Relaxed structures: amorphous SiO2/HfO2 with an oxide layer of 50% Li and 50% Tc

Each slab has the added oxide between SiO2 below and HfO2 above. Learned potentials melted, quenched and relaxed it. DFT then relaxed only its middle, for up to 12 steps.

A slab (Hf24Li4O112Si24Tc4), relaxed in r2SCAN:
168
Lattice="10.5 0 0 0 10.5 0 0 0 30" pbc="T T F"
O 2.996 5.014 5.105
O 5.246 6.572 5.446
O 5.366 3.873 5.506
Si 4.455 5.193 5.808
O 7.318 8.254 6.04
O 0.257 4.085 6.069
O 7.016 1.911 6.245
Si 1.819 4.564 6.172
O 10.146 8.079 6.394
Si 5.887 7.631 6.53
O 3.101 0.407 6.626
O 2.465 3.141 6.694
Si 5.922 2.995 6.766
O 1.563 6.036 6.836
O 4.772 8.794 6.783
Si 8.675 8.676 6.878
O 8.685 10.321 6.927
O 2.119 8.527 7.212
Si 8.118 1.306 7.279
Si 0.922 7.451 7.275
Si 3.167 1.871 7.374
O 9.255 2.443 7.389
Si 3.418 9.474 7.359
O 4.739 2.2 7.522
Si 10.026 3.853 7.523
O 4.248 5.209 7.466
O 6.521 4.073 7.857
O 9.201 5.213 7.923
O 6.17 6.789 7.904
O 8.483 7.932 8.304
Si 5.619 5.339 8.376
O 7.323 1.287 8.693
O 0.644 3.569 8.677
O 2.486 1.594 8.829
Si 9.276 6.598 8.822
O 0.328 7.123 8.768
O 3.622 9.763 8.962
Si 2.958 0.386 9.836
O 5.477 5.46 9.967
O 8.087 3.341 10.109
O 8.446 6.18 10.13
Si 7.6 1.803 10.194
Si 0.722 3.757 10.349
O 1.614 10.409 10.589
O 8.671 0.764 10.832
O 2.063 4.561 10.812
Si 8.4 4.739 10.885
O 4.089 0.567 10.955
O 4.132 3.069 11.023
O 0.714 2.304 11.075
O 10.005 4.534 11.13
O 6.384 1.744 11.229
Si 5.723 5.783 11.553
Si 1.062 0.897 11.733
Si 4.858 1.77 11.655
Si 3.259 4.159 11.836
O 7.144 4.994 11.915
O 5.771 7.297 12.09
Si 8.846 0.01 12.247
O 4.354 5.257 12.279
O 10.43 0.045 12.478
O 8.295 8.999 12.551
O 2.153 0.982 12.925
O 3.41 8.476 12.938
O 2.657 3.51 13.214
Si 4.9 8.141 13.235
O 4.612 1.781 13.264
Li 1.962 9.364 13.287
O 7.986 0.641 13.501
O 5.841 9.476 13.518
Si 3.078 2.03 13.774
Si 7.4 9.608 13.835
O 5.045 7.356 14.697
O 6.45 3.866 14.814
O 0.654 0.202 15.008
O 10.186 7.861 15.188
O 2.813 1.724 15.321
O 0.734 4.824 15.335
O 7.839 9.085 15.304
Li 5.968 5.787 15.368
O 6.46 1.138 15.648
O 7.858 6.516 15.832
Tc 7.021 2.714 15.937
O 3.362 4.347 15.908
O 8.703 2.727 16.022
O 3.054 9.736 16.061
O 2.363 6.937 16.198
Tc 1.72 0.374 16.28
Tc 2.01 5.23 16.336
Tc 8.946 7.726 16.303
Hf 4.312 7.934 16.465
Li 7.117 10.125 16.897
O 5.204 6.261 17.085
O 5.534 9.184 17.278
O 1.235 1.757 17.392
O 0.928 9.725 17.4
O 6.37 3.162 17.516
O 9.848 6.765 17.603
O 8.689 8.964 17.649
O 1.594 4.909 18.039
O 6.579 0.639 18.789
O 9.225 0.802 18.819
O 3.744 7.755 18.773
O 4.039 0.832 18.985
O 9.722 4.029 18.992
O 4.304 4.127 19
Hf 5.386 6.07 19.025
Hf 0.128 2.187 19.104
Hf 10.199 9.457 19.062
Hf 5.446 2.347 19.181
Hf 0.099 5.91 19.292
Hf 5.357 9.458 19.285
O 6.926 4.974 19.495
O 6.339 7.704 19.526
O 0.874 7.886 19.656
O 1.067 0.295 19.811
O 1.751 2.704 20.206
Hf 7.89 0.668 20.474
Hf 2.809 0.857 20.527
Hf 8.292 4.096 20.512
Hf 3.039 4.207 20.51
O 1.697 5.714 20.514
Hf 2.727 7.581 20.464
O 6.894 2.51 20.555
O 9.244 9.529 20.843
O 9.463 2.341 20.948
O 9.394 5.839 20.889
O 4.183 6.044 20.895
O 3.704 9.442 20.855
O 6.492 9.836 20.924
O 4.185 2.454 21.002
Li 7.462 8.185 20.957
O 2.94 0.734 22.624
O 8.191 0.734 22.614
O 2.941 4.213 22.623
O 8.191 4.211 22.615
O 2.953 7.722 22.619
O 8.204 7.722 22.61
O 0.221 0.725 22.82
O 5.469 0.724 22.819
O 0.221 4.218 22.821
O 5.47 4.218 22.819
O 0.231 7.721 22.811
O 5.48 7.722 22.807
Hf 4.353 2.472 23.11
Hf 9.604 2.47 23.104
Hf 4.365 5.97 23.101
Hf 9.617 5.969 23.097
Hf 4.364 9.472 23.103
Hf 9.617 9.471 23.095
Hf 1.694 0.722 24.211
Hf 6.947 0.723 24.202
Hf 1.696 4.217 24.21
Hf 6.948 4.218 24.203
Hf 1.702 7.72 24.204
Hf 6.954 7.721 24.195
O 0.547 2.47 24.633
O 2.99 2.473 24.592
O 5.799 2.472 24.632
O 8.241 2.472 24.583
O 0.557 5.974 24.628
O 2.999 5.97 24.574
O 5.809 5.975 24.623
O 8.249 5.97 24.565
O 0.557 9.468 24.626
O 2.998 9.473 24.575
O 5.81 9.469 24.625
O 8.249 9.474 24.564

A slab (Hf24Li4O112Si24Tc4), relaxed in r2SCAN:
168
Lattice="10.5 0 0 0 10.5 0 0 0 30" pbc="T T F"
O 10.183 8.895 5.234
O 0.717 1.18 5.457
O 9.416 6.224 5.505
O 10.373 3.712 5.583
O 7.665 4.291 5.855
Si 0.645 10.102 5.929
O 4.187 0.811 5.952
O 5.076 3.48 5.997
Si 9.2 7.764 6
O 2.51 2.918 6.134
O 7.568 8.087 6.054
O 2.205 9.547 6.085
Si 9.216 4.729 6.159
Si 0.905 2.618 6.26
O 4.89 8.663 6.407
Si 3.995 2.358 6.526
Si 6.223 4.49 6.603
O 5.842 6.102 6.565
Si 3.746 9.859 6.626
Si 6.169 7.696 6.863
O 10.27 10.38 7.263
O 9.73 7.758 7.535
O 9.373 4.705 7.789
O 0.59 2.769 7.88
O 4.166 2.169 8.146
O 6.368 3.982 8.131
O 3.679 10.112 8.246
Si 9.988 9.17 8.277
O 6.127 0.39 8.428
O 6.428 7.874 8.486
Si 10.389 3.931 8.802
Si 4.596 0.791 8.909
O 0.977 9.071 8.897
O 8.571 9.499 8.954
Si 6.901 9.439 9.106
O 0.889 5.026 9.345
Si 5.806 4.592 9.6
O 5.343 6.142 9.791
O 9.379 3.235 9.892
O 4.444 3.861 10.163
O 3.344 7.915 10.27
Si 1.773 8.428 10.286
O 4.167 0.966 10.448
O 0.822 1.687 10.375
O 7.103 4.419 10.649
O 6.506 9.482 10.609
O 8.888 0.503 10.866
Si 0.745 5.535 10.879
O 0.997 7.104 10.854
Si 4.51 6.94 10.961
Si 8.61 4.151 11.07
O 9.668 5.345 11.345
Tc 9.971 1.659 11.37
Si 3.432 4.221 11.429
O 1.767 4.444 11.549
O 1.601 9.48 11.547
O 3.825 5.731 11.838
Si 4.418 1.387 12.008
O 5.433 7.612 12.085
Li 6.896 10.36 12.076
O 8.9 2.979 12.194
O 5.962 1.467 12.327
O 3.631 2.89 12.326
O 0.219 0.844 12.8
O 10.019 8.729 12.882
Si 0.766 9.747 12.899
O 3.507 0.485 13.005
O 7.503 8.739 13.375
Si 6.058 7.92 13.549
Li 2.331 2.208 13.651
Li 6.476 1.868 13.979
Si 8.936 8.431 14.07
O 6.447 6.51 14.3
O 5.156 8.942 14.341
O 8.309 1.698 14.515
O 0.204 3.41 14.463
O 8.16 4.394 14.492
O 1.256 9.841 14.451
O 8.972 6.909 14.591
Hf 3.816 10.339 14.943
Si 7.759 5.91 15.077
O 5.394 1.109 15.216
Tc 9.216 2.993 15.164
O 2.592 1.55 15.291
O 2.974 8.242 15.343
O 9.324 9.436 15.295
Si 0.173 10.234 15.715
O 10.458 1.322 15.922
O 3.733 5.727 16.294
O 7.637 5.722 16.639
Tc 2.875 7.147 16.687
O 8.897 3.367 16.809
O 1.205 6.867 16.845
O 3.781 0.112 17.042
Hf 5.227 1.724 17.059
Hf 1.878 1.831 17.079
O 0.912 9.84 17.114
O 1.002 3.529 17.407
O 3.638 2.83 17.523
O 6.145 3.419 17.503
O 3.767 8.161 17.823
Hf 7.56 4.589 18.347
O 5.726 0.564 18.644
O 9.976 0.87 18.624
O 2.682 5.964 18.709
O 9.421 5.524 18.84
O 2.166 0.73 18.906
Hf 4.199 4.359 18.866
O 5.937 5.683 18.866
Hf 0.908 4.604 19.056
Hf 3.919 9.95 19.064
Tc 0.613 10.062 19.13
O 10.169 8.614 19.238
O 7.759 2.852 19.631
O 2.087 8.94 19.694
O 2.535 3.714 19.768
O 7.696 8.023 19.965
O 5.023 3.174 20.166
O 4.519 8.294 20.209
O 0.011 3.35 20.285
Hf 9.263 6.854 20.325
Hf 6.113 1.58 20.384
Hf 9.34 1.848 20.372
Hf 6.083 6.994 20.41
Hf 2.747 7.066 20.401
O 0.824 6.187 20.693
O 0.405 0.211 20.806
O 4.328 0.493 20.807
Li 3.074 2.267 20.773
O 7.795 0.555 20.933
O 7.728 5.639 20.896
O 4.248 5.775 20.866
O 2.509 1.673 22.511
O 6.008 1.671 22.511
O 9.514 1.675 22.513
O 2.507 6.923 22.509
O 6.011 6.919 22.507
O 9.519 6.925 22.51
O 2.505 4.395 22.708
O 6.007 4.393 22.704
O 9.509 4.396 22.704
O 2.51 9.646 22.711
O 6.008 9.643 22.705
O 9.511 9.646 22.709
Hf 0.76 0.261 22.997
Hf 4.258 0.259 22.996
Hf 7.758 0.257 22.996
Hf 0.757 5.512 22.994
Hf 4.256 5.507 22.99
Hf 7.757 5.508 22.992
Hf 2.505 2.922 24.096
Hf 6.005 2.921 24.096
Hf 9.508 2.924 24.096
Hf 2.509 8.171 24.096
Hf 6.008 8.169 24.094
Hf 9.511 8.174 24.098
O 0.758 1.631 24.469
O 4.256 1.626 24.469
O 7.754 1.626 24.468
O 0.754 4.073 24.523
O 4.257 4.067 24.517
O 7.756 4.069 24.519
O 0.758 6.879 24.47
O 4.26 6.874 24.463
O 7.759 6.876 24.463
O 0.76 9.321 24.526
O 4.26 9.316 24.521
O 7.757 9.318 24.522

A slab (Hf24Li4O112Si24Tc4), relaxed in r2SCAN:
168
Lattice="10.5 0 0 0 10.5 0 0 0 30" pbc="T T F"
O 1.71 0.561 5.245
O 2.025 3.406 5.373
O 2.77 6.049 5.635
O 9.518 6.581 5.625
O 8.828 3.955 5.684
O 4.935 7.755 5.748
O 10.242 9.147 5.719
O 2.35 8.626 5.753
Si 1.447 2 5.966
O 10.325 1.927 6.089
Si 1.227 9.735 6.088
O 7.623 1.511 6.194
Si 3.375 7.465 6.203
Si 2.111 4.739 6.349
O 7.717 8.217 6.3
Si 9.323 7.994 6.407
Si 8.882 2.516 6.461
Si 9.522 5.212 6.468
Si 6.15 8.318 6.719
O 0.576 4.932 6.847
O 5.924 9.937 6.812
Si 6.875 0.625 7.36
O 2.175 1.933 7.423
O 3.033 4.495 7.644
O 1.116 10.161 7.678
O 8.635 5.38 7.835
O 3.365 7.484 7.829
O 9.944 7.774 7.913
O 8.842 2.826 8.059
O 5.944 7.46 8.099
O 8.086 10.448 8.205
O 5.98 1.523 8.352
Si 1.67 0.915 8.576
Si 8.258 4.146 8.81
Si 4.543 7.228 8.918
O 6.67 3.954 9.034
Si 3.312 4.433 9.227
O 3.023 0.434 9.358
Si 5.748 2.707 9.434
O 4.223 3.13 9.4
Si 9.521 7.669 9.503
O 0.772 1.734 9.617
O 4.157 5.793 9.611
Si 8.276 10.463 9.853
O 8.211 7.048 10.048
O 4.574 8.386 10.018
O 2.031 4.057 10.192
O 9.542 9.409 10.171
O 8.938 4.037 10.271
O 0.438 7.512 10.337
O 8.696 1.356 10.534
O 6.843 9.964 10.454
Si 1.422 2.67 10.823
Si 2.975 0.282 10.975
O 6.059 2.4 10.997
Si 5.504 9.248 10.997
O 1.76 9.727 11.158
Si 9.097 2.766 11.275
Si 0.432 8.839 11.28
O 2.548 1.748 11.557
O 4.417 10.309 11.587
O 0.133 2.85 11.787
O 6.381 4.895 12.022
O 6.069 8.086 12.032
Si 6.476 3.204 12.347
O 8.07 2.943 12.521
Tc 6.792 6.546 12.67
O 0.005 8.751 12.775
O 8.415 6.732 12.982
O 2.419 7.597 13.144
O 5.493 2.864 13.535
Li 9.258 8.492 14.084
O 6.08 6.585 14.156
O 1.635 10.241 14.294
Tc 1.7 8.487 14.382
O 7.578 4.473 14.853
O 8.465 9.836 14.868
O 6.3 0.865 14.965
Si 5.245 2.067 14.982
O 10.253 5.09 14.972
O 3.726 1.525 15.111
O 0.358 7.765 15.102
O 2.96 8.598 15.689
Si 7.183 10.2 15.739
O 9.363 2.593 15.77
Tc 9.041 4.256 15.774
Li 9.629 0.488 16.054
O 6.152 8.985 16.057
Hf 2.777 0.181 16.191
O 5.479 3.118 16.169
O 4.948 6.22 16.38
O 1.636 6.263 16.818
Hf 6.157 4.8 16.852
O 1.083 0.438 17.113
O 7.837 0.387 17.084
O 8.257 5.009 17.224
Hf 4.81 7.996 17.232
O 0.169 4.19 17.475
O 4.108 10.153 17.551
Tc 1.125 5.431 18.173
O 2.688 4.711 18.635
O 3.315 7.5 18.559
O 6.134 7.504 18.6
O 6.022 4.737 18.747
O 10.421 6.645 18.831
O 6.243 2.016 18.886
O 9.756 2.005 18.866
Hf 8.022 0.814 19.024
O 2.797 1.675 19.011
Hf 0.855 0.69 19.148
Hf 4.713 0.668 19.309
Li 7.731 5.874 19.256
Li 4.465 5.75 19.414
O 9.493 9.916 19.462
O 6.576 10.082 19.633
O 1.362 9.425 19.93
O 0.87 4.32 20.173
Hf 10.038 8.146 20.333
Hf 2.711 3.261 20.388
Hf 6.205 3.411 20.388
O 8.072 4.387 20.365
Hf 2.88 8.134 20.375
Hf 6.182 8.3 20.419
O 4.327 9.548 20.408
Hf 9.684 3.265 20.492
O 4.384 4.279 20.62
O 8.115 7.434 20.698
O 1.004 1.815 20.892
O 4.592 1.831 20.93
O 8.056 1.825 20.893
O 4.621 7.042 20.928
O 1.161 7.104 20.974
O 2.821 3.024 22.544
O 6.322 3.031 22.549
O 9.815 3.028 22.538
O 2.83 8.272 22.539
O 6.337 8.279 22.543
O 9.82 8.274 22.534
O 2.829 0.497 22.731
O 6.327 0.501 22.739
O 9.823 0.5 22.728
O 2.827 5.745 22.74
O 9.825 5.746 22.736
O 6.326 5.752 22.746
Hf 1.074 1.612 23.017
Hf 4.577 1.615 23.03
Hf 8.074 1.619 23.023
Hf 1.076 6.859 23.021
Hf 4.577 6.863 23.029
Hf 8.079 6.867 23.025
Hf 2.822 4.274 24.132
Hf 6.324 4.281 24.136
Hf 9.822 4.275 24.128
Hf 2.828 9.526 24.122
Hf 6.332 9.529 24.128
Hf 9.826 9.528 24.118
O 1.077 0.172 24.543
O 8.079 0.179 24.55
O 1.067 2.978 24.493
O 4.569 2.981 24.506
O 8.075 2.986 24.501
O 1.076 8.231 24.488
O 4.582 8.232 24.498
O 8.086 8.235 24.5
O 4.577 0.172 24.552
O 1.073 5.422 24.555
O 4.571 5.425 24.56
O 8.076 5.429 24.557

A slab (Hf24Li4O112Si24Tc4), relaxed in r2SCAN:
168
Lattice="10.5 0 0 0 10.5 0 0 0 30" pbc="T T F"
O 8.546 9.016 5.102
O 9.991 1.163 5.299
O 8.214 6.169 5.332
O 1.482 3.083 5.727
O 9.409 3.753 5.745
O 6.736 4.058 5.928
Si 7.879 7.685 5.865
Si 9.007 10.452 5.854
O 2.165 5.665 6.011
O 6.249 7.796 6.021
O 7.59 0.715 6.07
Si 10.462 2.546 6.088
Si 8.198 4.75 6.175
O 4.088 3.887 6.348
O 3.49 7.952 6.314
Si 2.477 4.132 6.495
O 5.176 10.099 6.537
Si 4.969 8.501 6.759
Si 2.273 7.023 6.909
Si 5.566 3.624 6.976
O 0.841 7.789 6.958
Si 6.334 0.602 7.089
O 9.816 9.944 7.178
O 5.664 2.043 7.289
O 8.616 7.689 7.303
O 10.492 2.224 7.671
Si 10.016 8.405 7.679
O 8.33 4.993 7.791
O 2.137 4.033 8.08
O 4.992 8.235 8.348
O 5.89 4.426 8.375
O 2.608 6.528 8.434
O 6.987 0.029 8.454
Si 7.31 4.896 9.055
Si 0.043 1.58 9.159
Si 2.095 5.216 9.241
O 10.305 8.474 9.253
O 1.164 0.464 9.523
O 9.114 0.946 9.459
O 3.263 9.636 9.557
Si 7.777 0.174 9.794
Si 4.571 8.725 9.824
O 0.682 5.611 9.974
O 6.932 6.163 9.965
O 8.049 3.779 10.058
O 7.949 9.109 10.168
O 0.119 2.796 10.261
O 3.08 4.792 10.418
Si 2 9.953 10.525
O 4.629 7.3 10.595
Si 9.409 8.593 10.612
O 6.986 1.023 10.908
O 5.344 9.628 10.92
Si 9.244 3.286 11.093
Si 5.845 6.405 11.131
O 9.248 7.069 11.108
O 1.796 8.403 11.082
Si 10.389 5.957 11.368
O 9.92 9.692 11.666
Li 2.018 2.461 11.765
O 5.242 5.079 11.803
Si 6.082 0.143 11.939
O 2.213 0.357 11.88
O 9.701 4.611 11.905
Si 3.596 4.937 11.976
O 9.014 2.142 12.216
O 6.636 7.199 12.367
Si 2.023 7.563 12.484
O 3.196 6.436 12.581
O 0.732 6.586 12.592
O 3.124 3.627 12.713
O 7.273 9.764 12.739
O 5.286 0.914 13.024
Hf 9.188 0.421 13.196
Si 2.014 10.41 13.52
O 2.19 8.749 13.58
Li 4.023 2.238 13.664
Tc 7.362 8.049 13.778
O 8.996 8.455 13.849
O 0.498 0.349 13.889
O 3.079 0.674 14.377
Li 4.729 10.419 14.494
O 7.423 6.71 14.944
O 6.231 8.859 14.926
O 8.313 0.656 15
O 4.94 3.226 15.34
O 2.234 4.433 16.166
O 2.167 9.902 16.508
O 8.607 8.805 16.701
Hf 6.917 7.773 16.76
Hf 8.097 0.173 16.86
Tc 5.071 2.669 16.933
O 10.493 3.203 17.103
O 10.189 0.535 17.236
O 6.597 1.829 17.156
O 3.814 1.593 17.25
Tc 1.167 4.342 17.448
O 6.237 9.548 17.447
O 5.715 6.414 17.495
Tc 1.063 10.084 17.737
O 0.389 5.885 17.755
O 4.956 3.942 18.098
O 0.434 8.541 18.073
O 2.016 3.983 18.954
O 7.534 7.522 19.002
O 7.926 0.319 19.093
O 1.813 0.36 19.128
O 2.546 7.479 19.162
O 7.223 4.219 19.344
Hf 6.01 5.851 19.333
Hf 6.281 9.459 19.467
Hf 0.729 6.888 19.62
Li 6.007 2.67 19.863
O 4.813 0.039 20.024
O 5.308 7.802 20.132
O 9.676 2.474 20.437
O 9.662 5.726 20.358
O 4.271 2.515 20.501
O 4.372 5.483 20.478
O 10.205 8.304 20.504
Hf 3.121 0.704 20.788
Hf 8.609 0.92 20.838
Hf 3.051 3.958 20.796
Hf 8.538 4.101 20.772
Hf 3.487 7.484 20.831
Hf 8.451 7.497 20.827
O 1.89 5.975 21.222
O 7.479 9.356 21.237
O 7.255 2.272 21.302
O 7.234 5.866 21.321
O 2.477 9.311 21.326
O 1.914 2.311 21.364
O 3.223 0.583 22.94
O 8.475 0.585 22.948
O 3.222 4.087 22.942
O 8.472 4.088 22.948
O 3.224 7.585 22.94
O 8.474 7.584 22.947
O 0.695 0.59 23.139
O 5.947 0.592 23.139
O 0.694 4.089 23.137
O 5.946 4.091 23.14
O 0.696 7.589 23.139
O 5.948 7.591 23.141
Hf 1.809 2.341 23.424
Hf 7.061 2.341 23.431
Hf 1.81 5.839 23.425
Hf 7.062 5.84 23.433
Hf 1.811 9.339 23.425
Hf 7.063 9.341 23.432
Hf 4.474 0.589 24.525
Hf 9.727 0.589 24.532
Hf 4.474 4.089 24.526
Hf 9.727 4.089 24.531
Hf 4.474 7.589 24.526
Hf 9.727 7.589 24.531
O 3.18 2.338 24.895
O 8.431 2.341 24.904
O 3.181 5.841 24.896
O 8.432 5.841 24.907
O 3.181 9.337 24.898
O 8.433 9.337 24.905
O 0.373 2.34 24.953
O 5.621 2.34 24.953
O 0.374 5.838 24.951
O 5.621 5.839 24.954
O 0.373 9.341 24.951
O 5.621 9.342 24.953

A slab (Hf24Li4O112Si24Tc4), relaxed in r2SCAN:
168
Lattice="10.5 0 0 0 10.5 0 0 0 30" pbc="T T F"
O 1.194 2.421 5.161
O 9.444 0.815 5.52
O 1.853 4.984 5.543
O 3.773 2.955 5.586
O 1.628 7.661 5.638
O 5.391 8.342 5.795
O 7.312 9.922 5.819
O 5.031 0.62 5.935
Si 2.246 3.444 5.878
O 3.962 6.274 5.865
O 1.341 10.381 5.939
Si 0.433 1.247 5.982
O 9.752 8.802 6.109
Si 2.404 6.354 6.234
O 6.418 5.698 6.366
Si 0.856 8.887 6.377
Si 5.823 9.786 6.408
Si 8.786 10.09 6.372
Si 4.861 2.137 6.493
O 6.269 3.005 6.505
Si 5.295 6.881 6.508
Si 6.443 4.4 7.358
O 0.125 1.775 7.486
O 2.088 3.343 7.477
O 2.34 6.485 7.863
O 4.353 1.982 8.044
O 1.108 8.76 7.974
O 5.719 9.681 8.037
O 8.699 10.322 7.987
O 5.27 7.155 8.11
O 5.158 4.375 8.353
O 7.704 4.504 8.389
Si 0.986 2.712 8.466
Si 1.553 7.498 8.876
Si 5.941 8.342 8.966
O 0.121 3.906 9.113
Si 4.558 3.11 9.175
O 7.537 8.317 9.271
O 0.323 6.607 9.431
Si 8.292 9.765 9.422
O 1.482 1.744 9.647
O 3.244 3.725 9.856
O 7.25 0.33 10.052
Si 7.79 4.418 10.056
Si 0.132 5.165 10.131
O 2.329 8.093 10.159
O 5.443 2.353 10.318
O 7.975 2.844 10.426
O 5.157 8.407 10.357
O 9.572 9.585 10.382
O 9.093 5.187 10.661
Si 6.87 1.723 10.77
O 6.442 4.976 10.803
O 2.605 0.072 11.23
Si 1.653 1.382 11.204
O 1.369 4.961 11.203
Si 2.739 4.065 11.352
Si 2.306 9.001 11.506
O 0.225 0.969 11.868
Si 10.066 9.979 11.877
O 2.303 2.634 12.012
Si 5.118 8.259 11.958
O 4.004 4.752 12.087
Si 5.605 5.152 12.226
O 0.814 8.953 12.216
O 6.868 1.338 12.339
O 3.569 8.505 12.403
O 5.594 6.804 12.475
O 6.174 9.287 12.603
O 8.765 9.98 12.851
Si 7.203 10.437 13.095
O 6.368 4.611 13.491
Li 6.852 6.409 14.001
O 6.867 0.196 14.643
O 8.087 7.805 14.709
O 8.564 3.673 14.932
O 2.756 7.535 14.879
O 5.893 2.839 15.706
O 3.472 1.703 15.803
Tc 7.21 4.03 15.837
O 6.829 5.69 15.816
O 4.488 9.519 15.89
Hf 5.654 0.801 16.028
Tc 8.901 7.848 16.203
Tc 3.58 8.039 16.243
O 10.022 9.13 16.16
O 9.75 6.392 16.454
O 4.618 6.826 16.725
O 7.009 0.692 17.353
Tc 3.026 1.888 17.466
O 7.717 3.837 17.502
O 7.791 8.087 17.529
O 2.391 8.312 17.511
Li 0.789 9.667 17.494
O 2.721 3.607 17.604
O 1.606 0.96 17.686
O 4.463 0.986 17.974
Li 9.93 5.186 18.03
O 0.273 3.296 19.087
O 8.521 5.906 19.191
O 0.403 9.048 19.17
Hf 6.824 0.749 19.297
O 5.809 2.738 19.286
O 0.711 6.023 19.303
O 3.191 6.052 19.259
O 5.817 9.262 19.253
O 6.049 5.986 19.398
Hf 1.992 4.337 19.593
Hf 7.234 7.703 19.609
O 2.936 2.252 19.68
Hf 7.267 4.234 19.669
Hf 2.015 7.783 19.686
Li 1.811 0.652 19.822
O 8.208 2.16 19.864
O 2.93 9.682 19.894
O 8.206 9.905 19.895
Hf 9.939 2.65 20.749
Hf 4.574 2.647 20.831
Hf 4.573 5.995 20.81
Hf 9.84 5.995 20.818
Hf 4.593 9.335 20.845
Hf 9.897 9.412 20.797
O 8.688 7.684 21.002
O 5.546 0.752 21.133
O 3.422 4.312 21.08
O 8.688 4.3 21.12
O 0.34 0.782 21.164
O 3.443 7.64 21.177
O 5.95 4.249 21.323
O 0.764 4.29 21.343
O 0.72 7.726 21.337
O 5.975 7.72 21.309
O 4.747 2.503 22.974
O 9.997 2.505 22.972
O 4.746 6.006 22.973
O 9.996 6.006 22.971
O 4.746 9.504 22.971
O 9.996 9.507 22.971
O 2.025 2.497 23.169
O 7.274 2.499 23.169
O 2.024 5.996 23.168
O 7.275 5.997 23.17
O 2.024 9.497 23.168
O 7.274 9.497 23.168
Hf 0.911 0.748 23.457
Hf 6.161 0.747 23.456
Hf 0.912 4.247 23.456
Hf 6.162 4.249 23.458
Hf 0.912 7.748 23.454
Hf 6.162 7.747 23.456
Hf 3.497 2.497 24.558
Hf 8.748 2.498 24.558
Hf 3.497 5.997 24.557
Hf 8.748 5.997 24.556
Hf 3.498 9.496 24.556
Hf 8.748 9.497 24.557
O 4.793 0.749 24.928
O 10.043 0.752 24.93
O 4.792 4.252 24.929
O 10.043 4.253 24.927
O 4.793 7.752 24.929
O 10.043 7.752 24.927
O 2.352 0.746 24.982
O 7.602 0.747 24.981
O 2.351 4.246 24.983
O 7.602 4.247 24.985
O 2.352 7.746 24.98
O 7.603 7.747 24.982
